Relaxed crystal structures

MgAg5Au4 (P-1), relaxed in r2SCAN:
{"group": "P-1", "cell": {"a": 5.007, "b": 5.858, "c": 6.473, "alpha": 76.89, "beta": 74.97, "gamma": 73.66}, "sites": [["Mg", "1a", 0, 0, 0], ["Ag", "1c", 0, 0.5, 0], ["Ag", "2i", 0.2, 0.7985, 0.5996], ["Ag", "2i", 0.403, 0.5969, 0.2004], ["Au", "2i", 0.1938, 0.2959, 0.604], ["Au", "2i", 0.4031, 0.0989, 0.1972]]}

MgPt5Be4 (P4/mmm), relaxed in r2SCAN:
{"group": "P4/mmm", "cell": {"a": 2.804, "c": 15.469}, "sites": [["Mg", "1a", 0, 0, 0], ["Pt", "1d", 0.5, 0.5, 0.5], ["Pt", "2h", 0.5, 0.5, 0.1283], ["Pt", "2h", 0.5, 0.5, 0.3151], ["Be", "2g", 0, 0, 0.2152], ["Be", "2g", 0, 0, 0.4052]]}

MgNi5Be4 (P4/mmm), relaxed in r2SCAN:
{"group": "P4/mmm", "cell": {"a": 2.6, "c": 14.223}, "sites": [["Mg", "1a", 0, 0, 0], ["Ni", "1d", 0.5, 0.5, 0.5], ["Ni", "2h", 0.5, 0.5, 0.1362], ["Ni", "2h", 0.5, 0.5, 0.3182], ["Be", "2g", 0, 0, 0.2238], ["Be", "2g", 0, 0, 0.4082]]}

MgV4Os5 (P4/mmm), relaxed in r2SCAN:
{"group": "P4/mmm", "cell": {"a": 3.006, "c": 15.343}, "sites": [["Mg", "1a", 0, 0, 0], ["V", "2g", 0, 0, 0.2004], ["V", "2g", 0, 0, 0.4009], ["Os", "1d", 0.5, 0.5, 0.5], ["Os", "2h", 0.5, 0.5, 0.1145], ["Os", "2h", 0.5, 0.5, 0.3064]]}

MgV4W5 (P4/mmm), relaxed in r2SCAN:
{"group": "P4/mmm", "cell": {"a": 3.081, "c": 15.839}, "sites": [["Mg", "1a", 0, 0, 0], ["V", "2g", 0, 0, 0.21], ["V", "2g", 0, 0, 0.4043], ["W", "1d", 0.5, 0.5, 0.5], ["W", "2h", 0.5, 0.5, 0.1205], ["W", "2h", 0.5, 0.5, 0.3068]]}
